Relaxed structures from a DFT study of the reaction SiH2Cl* → SiH2* + Cl* (decomposition of an adsorbed fragment; the group's Cl moves to a surface Si atom that is three or more bonds from its site, and its Si atom bonds to a surface Si atom that is two bonds from its site) at the two atoms of one dimer (Si-SiH2Cl and Si-Cl) on otherwise clean Si(001)-2×1, with one Ge atom just under the site

They can include metastable forms and reference structures, such as a clean host or a free molecule. Learned potentials proposed many of the starting structures, and made any amorphous part.

A slab (Cl2GeH36Si112), relaxed in r2SCAN+rVV10 with the first 64 atoms held:
151
Lattice="15.3748 0 0 0 15.3748 0 0 0 25" pbc="T T F"
H 1.922 0.789 6
H 5.766 0.789 6
H 9.609 0.789 6
H 13.453 0.789 6
H 1.922 3.055 6
H 5.766 3.055 6
H 9.609 3.055 6
H 13.453 3.055 6
H 1.922 4.633 6
H 5.766 4.633 6
H 9.609 4.633 6
H 13.453 4.633 6
H 1.922 6.899 6
H 5.766 6.899 6
H 9.609 6.899 6
H 13.453 6.899 6
H 1.922 8.476 6
H 5.766 8.476 6
H 9.609 8.476 6
H 13.453 8.476 6
H 1.922 10.742 6
H 5.766 10.742 6
H 9.609 10.742 6
H 13.453 10.742 6
H 1.922 12.32 6
H 5.766 12.32 6
H 9.609 12.32 6
H 13.453 12.32 6
H 1.922 14.586 6
H 5.766 14.586 6
H 9.609 14.586 6
H 13.453 14.586 6
Si 1.922 1.922 6.968
Si 5.766 1.922 6.968
Si 9.609 1.922 6.968
Si 13.453 1.922 6.968
Si 1.922 5.766 6.968
Si 5.766 5.766 6.968
Si 9.609 5.766 6.968
Si 13.453 5.766 6.968
Si 1.922 9.609 6.968
Si 5.766 9.609 6.968
Si 9.609 9.609 6.968
Si 13.453 9.609 6.968
Si 1.922 13.453 6.968
Si 5.766 13.453 6.968
Si 9.609 13.453 6.968
Si 13.453 13.453 6.968
Si 0 1.922 8.327
Si 3.844 1.922 8.327
Si 7.687 1.922 8.327
Si 11.531 1.922 8.327
Si 0 5.766 8.327
Si 3.844 5.766 8.327
Si 7.687 5.766 8.327
Si 11.531 5.766 8.327
Si 0 9.609 8.327
Si 3.844 9.609 8.327
Si 7.687 9.609 8.327
Si 11.531 9.609 8.327
Si 0 13.453 8.327
Si 3.844 13.453 8.327
Si 7.687 13.453 8.327
Si 11.531 13.453 8.327
Si 15.31 0.001 9.682
Si 3.896 3.845 9.693
Si 7.666 3.846 9.695
Si 11.561 3.85 9.702
Si 15.344 3.843 9.691
Si 3.868 7.682 9.67
Si 7.636 7.684 9.676
Si 11.572 7.674 9.665
Si 15.326 7.684 9.672
Si 3.895 11.538 9.677
Si 7.664 11.535 9.674
Si 11.603 11.544 9.662
Si 15.369 11.534 9.683
Si 3.869 15.372 9.699
Si 7.632 15.371 9.697
Si 11.53 15.368 9.703
Si 1.889 0.002 10.943
Si 1.907 7.689 10.925
Si 9.612 7.651 10.905
Si 9.647 11.561 10.9
Si 1.934 3.849 10.955
Si 9.608 3.866 10.998
Si 1.952 11.527 10.96
Si 9.569 15.348 10.997
Si 13.423 0.004 11.142
Si 13.458 3.843 11.147
Si 5.741 7.677 11.119
Si 13.447 7.673 11.121
Si 13.485 11.545 11.117
Si 5.778 11.553 11.12
Si 5.79 3.842 11.153
Si 5.752 15.365 11.169
Si 9.71 9.607 12.113
Si 1.914 1.921 12.277
Si 9.599 1.919 12.298
Si 1.927 5.782 12.258
Si 9.596 5.804 12.333
Si 1.976 9.593 12.265
Si 9.552 13.407 12.329
Si 1.921 13.458 12.279
Si 5.748 9.617 12.475
Si 13.485 9.613 12.489
Si 13.462 13.454 12.544
Si 5.768 1.921 12.571
Si 13.444 1.921 12.562
Si 5.722 5.771 12.551
Si 13.414 5.766 12.555
Si 5.785 13.439 12.591
Si 7.872 9.629 13.479
Si 0.121 9.573 13.746
Si 11.454 9.615 13.686
Si 0.098 1.809 13.819
Si 7.793 1.81 13.839
Si 3.732 2.023 13.811
Si 11.419 2.028 13.828
Si 3.7 5.699 13.786
Si 11.389 5.722 13.837
Si 0.087 5.81 13.762
Si 3.759 9.669 13.797
Si 3.741 13.352 13.811
Si 11.426 13.394 13.786
Si 0.105 13.571 13.82
Ge 7.72 5.885 13.938
Si 7.791 13.433 13.921
Si 1.025 3.818 14.54
Si 1.045 11.564 14.534
Si 10.508 0.011 14.566
Si 8.709 3.822 14.615
Si 2.845 15.373 14.55
Si 3.184 7.684 14.947
Si 10.831 7.736 14.941
Si 0.776 7.693 15.004
Si 8.436 7.959 15.024
Si 8.395 11.353 14.987
Si 10.788 11.462 14.976
Si 3.236 3.862 15.237
Si 3.256 11.512 15.234
Si 0.619 0.003 15.28
Si 10.931 3.861 15.258
Si 8.305 15.343 15.258
H 0.245 7.704 16.395
H 11.359 11.434 16.353
H 6.191 9.647 16.478
Si 7.679 9.663 16.542
Cl 3.899 7.635 16.901
Cl 11.632 7.846 16.863
H 8.104 9.676 17.969

A slab (Cl2GeH34Si112), relaxed in r2SCAN+rVV10 with the first 64 atoms held:
149
Lattice="15.3748 0 0 0 15.3748 0 0 0 25" pbc="T T F"
H 1.922 0.789 6
H 5.766 0.789 6
H 9.609 0.789 6
H 13.453 0.789 6
H 1.922 3.055 6
H 5.766 3.055 6
H 9.609 3.055 6
H 13.453 3.055 6
H 1.922 4.633 6
H 5.766 4.633 6
H 9.609 4.633 6
H 13.453 4.633 6
H 1.922 6.899 6
H 5.766 6.899 6
H 9.609 6.899 6
H 13.453 6.899 6
H 1.922 8.476 6
H 5.766 8.476 6
H 9.609 8.476 6
H 13.453 8.476 6
H 1.922 10.742 6
H 5.766 10.742 6
H 9.609 10.742 6
H 13.453 10.742 6
H 1.922 12.32 6
H 5.766 12.32 6
H 9.609 12.32 6
H 13.453 12.32 6
H 1.922 14.586 6
H 5.766 14.586 6
H 9.609 14.586 6
H 13.453 14.586 6
Si 1.922 1.922 6.968
Si 5.766 1.922 6.968
Si 9.609 1.922 6.968
Si 13.453 1.922 6.968
Si 1.922 5.766 6.968
Si 5.766 5.766 6.968
Si 9.609 5.766 6.968
Si 13.453 5.766 6.968
Si 1.922 9.609 6.968
Si 5.766 9.609 6.968
Si 9.609 9.609 6.968
Si 13.453 9.609 6.968
Si 1.922 13.453 6.968
Si 5.766 13.453 6.968
Si 9.609 13.453 6.968
Si 13.453 13.453 6.968
Si 0 1.922 8.327
Si 3.844 1.922 8.327
Si 7.687 1.922 8.327
Si 11.531 1.922 8.327
Si 0 5.766 8.327
Si 3.844 5.766 8.327
Si 7.687 5.766 8.327
Si 11.531 5.766 8.327
Si 0 9.609 8.327
Si 3.844 9.609 8.327
Si 7.687 9.609 8.327
Si 11.531 9.609 8.327
Si 0 13.453 8.327
Si 3.844 13.453 8.327
Si 7.687 13.453 8.327
Si 11.531 13.453 8.327
Si 15.312 0.001 9.681
Si 3.895 3.846 9.691
Si 7.665 3.846 9.693
Si 11.561 3.85 9.702
Si 15.345 3.844 9.691
Si 3.86 7.682 9.673
Si 7.632 7.684 9.675
Si 11.569 7.674 9.665
Si 15.327 7.683 9.673
Si 3.897 11.538 9.676
Si 7.67 11.536 9.678
Si 11.603 11.545 9.664
Si 15.372 11.534 9.683
Si 3.871 15.372 9.696
Si 7.632 15.371 9.696
Si 11.529 15.367 9.704
Si 1.892 0.002 10.939
Si 1.901 7.688 10.938
Si 9.607 7.651 10.903
Si 9.653 11.566 10.911
Si 1.936 3.848 10.955
Si 9.606 3.867 10.996
Si 1.955 11.526 10.959
Si 9.567 15.346 10.997
Si 13.424 0.006 11.14
Si 5.79 3.842 11.15
Si 13.458 3.841 11.147
Si 5.735 7.676 11.117
Si 13.445 7.672 11.12
Si 13.486 11.547 11.116
Si 5.781 11.552 11.118
Si 5.752 15.364 11.167
Si 9.707 9.606 12.116
Si 1.916 1.919 12.274
Si 9.594 1.92 12.292
Si 1.928 5.779 12.27
Si 9.592 5.805 12.331
Si 1.979 9.594 12.277
Si 9.554 13.411 12.345
Si 1.926 13.459 12.274
Si 5.721 5.77 12.549
Si 5.747 9.616 12.471
Si 13.483 9.613 12.483
Si 13.471 13.456 12.544
Si 5.767 1.922 12.566
Si 13.444 1.919 12.563
Si 13.407 5.765 12.553
Si 5.786 13.439 12.589
Si 7.866 9.628 13.478
Si 11.46 9.609 13.685
Si 0.102 1.805 13.814
Si 7.79 1.812 13.834
Si 3.733 2.024 13.808
Si 11.413 2.024 13.82
Si 3.705 5.691 13.791
Si 11.384 5.721 13.835
Si 0.072 5.8 13.77
Si 0.108 9.577 13.754
Si 3.767 9.672 13.802
Si 3.742 13.347 13.809
Si 11.446 13.404 13.798
Si 0.115 13.573 13.815
Ge 7.717 5.887 13.936
Si 7.785 13.435 13.925
Si 1.024 3.815 14.541
Si 1.042 11.562 14.536
Si 10.501 0.01 14.569
Si 8.704 3.822 14.613
Si 2.855 15.371 14.551
Si 0.8 7.69 14.947
Si 3.202 7.682 14.944
Si 10.829 7.734 14.945
Si 10.769 11.466 14.921
Si 8.435 7.96 15.024
Si 8.386 11.355 14.986
Si 3.236 3.856 15.243
Si 3.255 11.512 15.24
Si 0.628 0.002 15.28
Si 10.927 3.857 15.252
Si 8.292 15.349 15.261
H 6.187 9.647 16.461
Si 7.675 9.663 16.538
Cl 3.915 7.636 16.898
Cl 11.63 7.836 16.866
H 8.09 9.675 17.969

A slab (Cl2GeH34Si112), relaxed in r2SCAN+rVV10 with the first 64 atoms held:
149
Lattice="15.3748 0 0 0 15.3748 0 0 0 25" pbc="T T F"
H 1.922 0.789 6
H 5.766 0.789 6
H 9.609 0.789 6
H 13.453 0.789 6
H 1.922 3.055 6
H 5.766 3.055 6
H 9.609 3.055 6
H 13.453 3.055 6
H 1.922 4.633 6
H 5.766 4.633 6
H 9.609 4.633 6
H 13.453 4.633 6
H 1.922 6.899 6
H 5.766 6.899 6
H 9.609 6.899 6
H 13.453 6.899 6
H 1.922 8.476 6
H 5.766 8.476 6
H 9.609 8.476 6
H 13.453 8.476 6
H 1.922 10.742 6
H 5.766 10.742 6
H 9.609 10.742 6
H 13.453 10.742 6
H 1.922 12.32 6
H 5.766 12.32 6
H 9.609 12.32 6
H 13.453 12.32 6
H 1.922 14.586 6
H 5.766 14.586 6
H 9.609 14.586 6
H 13.453 14.586 6
Si 1.922 1.922 6.968
Si 5.766 1.922 6.968
Si 9.609 1.922 6.968
Si 13.453 1.922 6.968
Si 1.922 5.766 6.968
Si 5.766 5.766 6.968
Si 9.609 5.766 6.968
Si 13.453 5.766 6.968
Si 1.922 9.609 6.968
Si 5.766 9.609 6.968
Si 9.609 9.609 6.968
Si 13.453 9.609 6.968
Si 1.922 13.453 6.968
Si 5.766 13.453 6.968
Si 9.609 13.453 6.968
Si 13.453 13.453 6.968
Si 0 1.922 8.327
Si 3.844 1.922 8.327
Si 7.687 1.922 8.327
Si 11.531 1.922 8.327
Si 0 5.766 8.327
Si 3.844 5.766 8.327
Si 7.687 5.766 8.327
Si 11.531 5.766 8.327
Si 0 9.609 8.327
Si 3.844 9.609 8.327
Si 7.687 9.609 8.327
Si 11.531 9.609 8.327
Si 0 13.453 8.327
Si 3.844 13.453 8.327
Si 7.687 13.453 8.327
Si 11.531 13.453 8.327
Si 3.877 0.003 9.702
Si 7.648 0.003 9.704
Si 11.545 0.009 9.698
Si 15.318 0.001 9.68
Si 3.883 3.835 9.663
Si 7.655 3.844 9.67
Si 11.596 3.828 9.672
Si 15.35 3.84 9.687
Si 3.867 7.697 9.679
Si 7.645 7.69 9.684
Si 11.588 7.7 9.657
Si 15.336 7.69 9.67
Si 3.897 11.527 9.686
Si 7.65 11.527 9.689
Si 11.547 11.523 9.711
Si 15.339 11.532 9.692
Si 1.895 0 10.943
Si 1.944 3.841 10.941
Si 9.629 3.809 10.901
Si 1.905 7.689 10.942
Si 9.637 7.718 10.9
Si 1.939 11.532 10.941
Si 9.595 0.024 10.999
Si 9.579 11.503 10.998
Si 13.436 0.004 11.139
Si 5.759 3.826 11.099
Si 13.473 3.83 11.145
Si 5.743 7.716 11.129
Si 13.459 7.691 11.114
Si 5.767 0.005 11.174
Si 5.779 11.52 11.154
Si 13.45 11.537 11.153
Si 9.74 5.764 12.109
Si 1.91 1.922 12.271
Si 9.584 1.965 12.337
Si 1.937 5.765 12.266
Si 1.916 9.61 12.269
Si 9.541 9.56 12.333
Si 9.59 13.45 12.299
Si 1.916 13.453 12.27
Si 5.706 5.759 12.446
Si 13.502 5.773 12.514
Si 13.464 9.598 12.537
Si 5.758 1.95 12.574
Si 13.434 1.913 12.567
Si 5.777 9.607 12.595
Si 5.762 13.441 12.567
Si 13.44 13.464 12.56
Ge 7.849 5.771 13.467
Si 11.466 5.765 13.705
Si 0.095 1.81 13.811
Si 11.395 1.874 13.823
Si 3.722 2.039 13.807
Si 3.749 5.657 13.802
Si 0.126 5.872 13.796
Si 0.105 9.491 13.808
Si 11.427 9.556 13.772
Si 3.729 9.723 13.804
Si 3.728 13.342 13.808
Si 7.783 13.349 13.836
Si 0.098 13.563 13.805
Si 11.413 13.563 13.826
Si 7.752 2.054 13.907
Si 7.78 9.593 13.932
Si 2.855 0.002 14.541
Si 0.988 3.838 14.541
Si 2.858 7.688 14.53
Si 0.974 11.529 14.539
Si 8.674 0.007 14.589
Si 10.503 11.544 14.561
Si 10.842 3.87 14.949
Si 8.448 4.062 15.033
Si 8.378 7.514 15.018
Si 10.771 7.631 14.959
Si 10.892 0.025 15.236
Si 3.214 3.85 15.27
Si 0.636 7.678 15.266
Si 3.196 11.531 15.267
Si 8.301 11.511 15.256
Si 0.632 15.373 15.263
H 6.213 5.746 16.498
Si 7.704 5.777 16.553
Cl 11.639 3.907 16.87
Cl 11.57 7.652 16.877
H 8.13 5.782 17.979

A slab (Cl2GeH34Si112), relaxed in r2SCAN+rVV10 with the first 64 atoms held:
149
Lattice="15.3748 0 0 0 15.3748 0 0 0 25" pbc="T T F"
H 1.922 0.789 6
H 5.766 0.789 6
H 9.609 0.789 6
H 13.453 0.789 6
H 1.922 3.055 6
H 5.766 3.055 6
H 9.609 3.055 6
H 13.453 3.055 6
H 1.922 4.633 6
H 5.766 4.633 6
H 9.609 4.633 6
H 13.453 4.633 6
H 1.922 6.899 6
H 5.766 6.899 6
H 9.609 6.899 6
H 13.453 6.899 6
H 1.922 8.476 6
H 5.766 8.476 6
H 9.609 8.476 6
H 13.453 8.476 6
H 1.922 10.742 6
H 5.766 10.742 6
H 9.609 10.742 6
H 13.453 10.742 6
H 1.922 12.32 6
H 5.766 12.32 6
H 9.609 12.32 6
H 13.453 12.32 6
H 1.922 14.586 6
H 5.766 14.586 6
H 9.609 14.586 6
H 13.453 14.586 6
Si 1.922 1.922 6.968
Si 5.766 1.922 6.968
Si 9.609 1.922 6.968
Si 13.453 1.922 6.968
Si 1.922 5.766 6.968
Si 5.766 5.766 6.968
Si 9.609 5.766 6.968
Si 13.453 5.766 6.968
Si 1.922 9.609 6.968
Si 5.766 9.609 6.968
Si 9.609 9.609 6.968
Si 13.453 9.609 6.968
Si 1.922 13.453 6.968
Si 5.766 13.453 6.968
Si 9.609 13.453 6.968
Si 13.453 13.453 6.968
Si 0 1.922 8.327
Si 3.844 1.922 8.327
Si 7.687 1.922 8.327
Si 11.531 1.922 8.327
Si 0 5.766 8.327
Si 3.844 5.766 8.327
Si 7.687 5.766 8.327
Si 11.531 5.766 8.327
Si 0 9.609 8.327
Si 3.844 9.609 8.327
Si 7.687 9.609 8.327
Si 11.531 9.609 8.327
Si 0 13.453 8.327
Si 3.844 13.453 8.327
Si 7.687 13.453 8.327
Si 11.531 13.453 8.327
Si 15.33 0.002 9.676
Si 3.884 3.848 9.686
Si 7.656 3.85 9.695
Si 15.343 3.843 9.693
Si 11.566 3.85 9.71
Si 3.845 7.682 9.681
Si 7.618 7.685 9.675
Si 11.577 7.674 9.668
Si 15.333 7.683 9.67
Si 3.876 11.537 9.67
Si 7.641 11.534 9.669
Si 11.6 11.546 9.673
Si 15.365 11.538 9.682
Si 3.876 15.372 9.687
Si 7.656 15.362 9.709
Si 11.561 15.364 9.699
Si 1.908 0.005 10.938
Si 9.601 7.628 10.889
Si 9.621 11.547 10.891
Si 1.933 3.858 10.955
Si 9.599 3.864 10.994
Si 1.89 7.687 10.956
Si 1.943 11.517 10.96
Si 9.615 15.333 11.007
Si 13.451 0.018 11.139
Si 5.774 3.864 11.143
Si 5.725 7.677 11.124
Si 13.457 7.669 11.118
Si 5.755 11.537 11.111
Si 13.487 11.547 11.131
Si 13.463 3.854 11.164
Si 5.761 15.372 11.155
Si 9.666 9.588 12.092
Si 1.919 1.923 12.263
Si 9.655 1.914 12.289
Si 1.906 5.769 12.284
Si 9.596 5.8 12.347
Si 1.946 9.604 12.289
Si 1.922 13.458 12.256
Si 9.581 13.365 12.367
Si 5.728 1.936 12.538
Si 5.692 9.613 12.487
Si 13.559 9.605 12.485
Si 13.501 13.47 12.543
Si 13.46 1.925 12.572
Si 5.681 5.779 12.569
Si 13.467 5.781 12.575
Si 5.728 13.438 12.556
Si 7.826 9.618 13.471
Si 11.494 9.576 13.607
Si 0.121 1.83 13.806
Si 7.767 1.939 13.773
Si 3.719 2.048 13.815
Si 11.424 1.959 13.828
Si 3.666 5.726 13.812
Si 11.42 5.761 13.821
Si 0.11 5.91 13.839
Si 0.141 9.467 13.833
Si 3.715 9.642 13.82
Si 3.714 13.339 13.809
Si 0.138 13.563 13.812
Ge 7.696 5.895 13.942
Si 7.712 13.352 13.899
Si 11.501 13.581 13.852
Si 2.859 0.008 14.54
Si 0.994 3.874 14.532
Si 1.001 11.51 14.526
Si 10.69 11.538 14.523
Si 8.783 3.883 14.602
Si 8.724 15.348 14.573
Si 10.819 7.764 14.944
Si 3.059 7.685 14.984
Si 8.431 7.964 15.016
Si 8.38 11.337 14.987
Si 10.938 0.06 15.187
Si 3.213 3.875 15.247
Si 10.991 3.864 15.192
Si 3.222 11.505 15.232
Si 0.639 0.011 15.263
Si 0.637 7.69 15.341
Si 7.76 9.645 16.582
H 6.273 9.708 16.592
Cl 4.017 7.645 16.85
Cl 11.597 7.925 16.864
H 8.282 9.691 17.974

A slab (Cl2GeH34Si112), relaxed in r2SCAN+rVV10 with the first 64 atoms held:
149
Lattice="15.3748 0 0 0 15.3748 0 0 0 25" pbc="T T F"
H 1.922 0.789 6
H 5.766 0.789 6
H 9.609 0.789 6
H 13.453 0.789 6
H 1.922 3.055 6
H 5.766 3.055 6
H 9.609 3.055 6
H 13.453 3.055 6
H 1.922 4.633 6
H 5.766 4.633 6
H 9.609 4.633 6
H 13.453 4.633 6
H 1.922 6.899 6
H 5.766 6.899 6
H 9.609 6.899 6
H 13.453 6.899 6
H 1.922 8.476 6
H 5.766 8.476 6
H 9.609 8.476 6
H 13.453 8.476 6
H 1.922 10.742 6
H 5.766 10.742 6
H 9.609 10.742 6
H 13.453 10.742 6
H 1.922 12.32 6
H 5.766 12.32 6
H 9.609 12.32 6
H 13.453 12.32 6
H 1.922 14.586 6
H 5.766 14.586 6
H 9.609 14.586 6
H 13.453 14.586 6
Si 1.922 1.922 6.968
Si 5.766 1.922 6.968
Si 9.609 1.922 6.968
Si 13.453 1.922 6.968
Si 1.922 5.766 6.968
Si 5.766 5.766 6.968
Si 9.609 5.766 6.968
Si 13.453 5.766 6.968
Si 1.922 9.609 6.968
Si 5.766 9.609 6.968
Si 9.609 9.609 6.968
Si 13.453 9.609 6.968
Si 1.922 13.453 6.968
Si 5.766 13.453 6.968
Si 9.609 13.453 6.968
Si 13.453 13.453 6.968
Si 0 1.922 8.327
Si 3.844 1.922 8.327
Si 7.687 1.922 8.327
Si 11.531 1.922 8.327
Si 0 5.766 8.327
Si 3.844 5.766 8.327
Si 7.687 5.766 8.327
Si 11.531 5.766 8.327
Si 0 9.609 8.327
Si 3.844 9.609 8.327
Si 7.687 9.609 8.327
Si 11.531 9.609 8.327
Si 0 13.453 8.327
Si 3.844 13.453 8.327
Si 7.687 13.453 8.327
Si 11.531 13.453 8.327
Si 15.318 0.002 9.682
Si 3.897 3.846 9.683
Si 7.661 3.849 9.689
Si 11.561 3.849 9.708
Si 15.338 3.844 9.694
Si 3.858 7.681 9.677
Si 7.635 7.684 9.677
Si 11.574 7.675 9.666
Si 15.328 7.683 9.671
Si 3.887 11.538 9.665
Si 7.652 11.535 9.666
Si 11.595 11.546 9.67
Si 15.358 11.537 9.679
Si 3.878 15.372 9.695
Si 7.664 15.364 9.717
Si 11.545 15.365 9.706
Si 1.899 0.007 10.94
Si 1.941 3.845 10.94
Si 9.613 7.619 10.906
Si 1.897 7.684 10.942
Si 1.947 11.533 10.939
Si 9.625 11.554 10.898
Si 9.596 3.864 10.989
Si 9.611 15.351 11.039
Si 13.436 0.026 11.146
Si 5.781 3.853 11.141
Si 5.735 7.664 11.119
Si 13.451 7.663 11.117
Si 5.765 11.543 11.105
Si 13.48 11.551 11.129
Si 5.766 0.002 11.164
Si 13.458 3.85 11.161
Si 9.67 9.59 12.09
Si 1.923 1.926 12.272
Si 9.645 1.939 12.314
Si 1.906 5.764 12.272
Si 9.601 5.786 12.343
Si 1.938 9.61 12.263
Si 1.919 13.456 12.26
Si 9.572 13.37 12.378
Si 5.727 9.61 12.463
Si 13.526 9.605 12.477
Si 13.481 13.471 12.545
Si 5.765 1.937 12.557
Si 13.424 1.933 12.582
Si 5.744 5.769 12.565
Si 13.422 5.775 12.571
Si 5.743 13.434 12.562
Si 7.841 9.598 13.48
Si 11.476 9.566 13.624
Si 0.1 1.825 13.797
Si 3.738 2.043 13.811
Si 7.799 2.002 13.795
Si 3.721 5.651 13.802
Si 11.398 5.69 13.838
Si 0.088 5.876 13.804
Si 0.127 9.5 13.797
Si 3.752 9.713 13.798
Si 3.719 13.343 13.804
Si 0.12 13.574 13.811
Si 11.404 2.058 13.857
Ge 7.761 5.799 13.927
Si 7.715 13.339 13.916
Si 11.488 13.561 13.865
Si 2.859 0.011 14.539
Si 0.988 3.852 14.537
Si 2.854 7.684 14.529
Si 0.992 11.534 14.534
Si 10.683 11.522 14.561
Si 8.649 15.366 14.593
Si 10.812 7.723 14.923
Si 8.419 7.907 14.995
Si 8.366 11.314 15.004
Si 10.877 0.083 15.085
Si 8.586 3.844 15.091
Si 0.637 0.017 15.261
Si 3.209 3.849 15.277
Si 10.985 3.881 15.332
Si 0.633 7.688 15.261
Si 3.217 11.525 15.261
H 6.264 9.636 16.574
Si 7.755 9.583 16.566
Cl 11.591 7.908 16.847
Cl 7.635 3.742 16.949
H 8.249 9.622 17.969

A slab (Cl2GeH34Si112), relaxed in r2SCAN+rVV10 with the first 64 atoms held:
149
Lattice="15.3748 0 0 0 15.3748 0 0 0 25" pbc="T T F"
H 1.922 0.789 6
H 5.766 0.789 6
H 9.609 0.789 6
H 13.453 0.789 6
H 1.922 3.055 6
H 5.766 3.055 6
H 9.609 3.055 6
H 13.453 3.055 6
H 1.922 4.633 6
H 5.766 4.633 6
H 9.609 4.633 6
H 13.453 4.633 6
H 1.922 6.899 6
H 5.766 6.899 6
H 9.609 6.899 6
H 13.453 6.899 6
H 1.922 8.476 6
H 5.766 8.476 6
H 9.609 8.476 6
H 13.453 8.476 6
H 1.922 10.742 6
H 5.766 10.742 6
H 9.609 10.742 6
H 13.453 10.742 6
H 1.922 12.32 6
H 5.766 12.32 6
H 9.609 12.32 6
H 13.453 12.32 6
H 1.922 14.586 6
H 5.766 14.586 6
H 9.609 14.586 6
H 13.453 14.586 6
Si 1.922 1.922 6.968
Si 5.766 1.922 6.968
Si 9.609 1.922 6.968
Si 13.453 1.922 6.968
Si 1.922 5.766 6.968
Si 5.766 5.766 6.968
Si 9.609 5.766 6.968
Si 13.453 5.766 6.968
Si 1.922 9.609 6.968
Si 5.766 9.609 6.968
Si 9.609 9.609 6.968
Si 13.453 9.609 6.968
Si 1.922 13.453 6.968
Si 5.766 13.453 6.968
Si 9.609 13.453 6.968
Si 13.453 13.453 6.968
Si 0 1.922 8.327
Si 3.844 1.922 8.327
Si 7.687 1.922 8.327
Si 11.531 1.922 8.327
Si 0 5.766 8.327
Si 3.844 5.766 8.327
Si 7.687 5.766 8.327
Si 11.531 5.766 8.327
Si 0 9.609 8.327
Si 3.844 9.609 8.327
Si 7.687 9.609 8.327
Si 11.531 9.609 8.327
Si 0 13.453 8.327
Si 3.844 13.453 8.327
Si 7.687 13.453 8.327
Si 11.531 13.453 8.327
Si 3.872 -0.001 9.686
Si 15.326 0.003 9.675
Si 3.892 3.846 9.69
Si 7.662 3.846 9.702
Si 15.35 3.844 9.692
Si 11.571 3.851 9.709
Si 3.843 7.682 9.677
Si 7.621 7.686 9.679
Si 11.577 7.674 9.669
Si 15.331 7.683 9.672
Si 0.003 11.535 9.678
Si 3.885 11.539 9.672
Si 7.648 11.535 9.672
Si 11.61 11.543 9.665
Si 7.636 15.365 9.701
Si 11.543 15.366 9.702
Si 1.904 0.006 10.935
Si 9.606 7.63 10.897
Si 9.64 11.551 10.885
Si 1.937 3.857 10.957
Si 9.613 3.86 10.999
Si 1.89 7.687 10.955
Si 1.951 11.518 10.962
Si 9.585 15.343 11.001
Si 13.439 0.019 11.13
Si 5.72 7.675 11.12
Si 13.453 7.666 11.123
Si 5.762 11.547 11.119
Si 13.496 11.537 11.117
Si 5.748 -0.001 11.16
Si 5.781 3.853 11.156
Si 13.468 3.858 11.159
Si 9.668 9.598 12.104
Si 1.916 1.921 12.263
Si 9.596 1.914 12.312
Si 1.902 5.77 12.286
Si 9.591 5.795 12.344
Si 1.946 9.603 12.29
Si 9.532 13.374 12.343
Si 1.922 13.461 12.256
Si 5.688 9.612 12.477
Si 13.558 9.606 12.488
Si 13.52 13.463 12.514
Si 5.743 1.927 12.563
Si 13.47 1.926 12.561
Si 5.677 5.78 12.564
Si 13.461 5.776 12.582
Si 5.745 13.447 12.571
Si 7.815 9.621 13.468
Si 11.503 9.563 13.633
Si 0.122 1.826 13.811
Si 7.769 1.825 13.827
Si 3.717 2.041 13.814
Si 11.44 2.046 13.828
Si 3.664 5.725 13.811
Si 11.408 5.744 13.825
Si 0.107 5.909 13.841
Si 0.142 9.465 13.832
Si 3.717 9.639 13.82
Si 3.717 13.347 13.806
Si 11.502 13.492 13.781
Si 0.139 13.563 13.812
Ge 7.691 5.889 13.929
Si 7.739 13.467 13.905
Si 2.846 0.006 14.545
Si 0.992 3.874 14.531
Si 0.999 11.508 14.523
Si 10.594 11.504 14.487
Si 10.456 0.06 14.551
Si 8.685 3.835 14.612
Si 10.806 7.744 14.949
Si 3.06 7.683 14.987
Si 8.42 7.962 15.009
Si 8.289 11.378 14.971
Si 3.208 3.872 15.239
Si 10.911 3.882 15.228
Si 3.219 11.509 15.221
Si 0.623 0.008 15.275
Si 0.635 7.689 15.342
Si 8.258 15.359 15.258
H 6.252 9.685 16.59
Si 7.74 9.651 16.565
Cl 4.01 7.64 16.855
Cl 11.578 7.9 16.872
H 8.271 9.703 17.953
